Relaxed crystal structures

LuTaO4 (P21), relaxed in HSE06:
{"group": "P2_1", "cell": {"a": 4.997, "b": 5.067, "c": 5.317, "beta": 90.49}, "sites": [["Lu", "2a", 0.2622, 0.25, 0.0289], ["Ta", "2a", 0.7208, 0.2335, 0.5341], ["O", "2a", 0.0437, 0.1072, 0.3877], ["O", "2a", 0.8799, 0.1561, 0.8639], ["O", "2a", 0.5363, -0.0055, 0.2674], ["O", "2a", 0.4454, -0.0096, 0.7135]]}

LuTaO4 (P21), relaxed in HSE06:
{"group": "P2_1", "cell": {"a": 5.117, "b": 5.143, "c": 5.348, "beta": 98.4}, "sites": [["Lu", "2a", 0.2746, 0.46, 0.4615], ["Ta", "2a", 0.2798, 0.037, 0.9576], ["O", "2a", 0.0447, 0.2934, 0.0723], ["O", "2a", 0.1162, 0.1112, 0.6101], ["O", "2a", 0.4401, 0.7575, 0.2058], ["O", "2a", 0.4653, 0.7369, 0.7613]]}

LuTaO4 (P-1), relaxed in PBEsol:
{"group": "P-1", "cell": {"a": 5.067, "b": 5.246, "c": 5.301, "alpha": 89.63, "beta": 99.08, "gamma": 88.38}, "sites": [["Lu", "2i", 0.2808, 0.4624, 0.7129], ["Ta", "2i", 0.2752, 0.0427, 0.2075], ["O", "2i", 0.098, 0.326, 0.3299], ["O", "2i", 0.0521, 0.1528, 0.8471], ["O", "2i", 0.4238, 0.7808, 0.4703], ["O", "2i", 0.461, 0.7648, 0.9736]]}
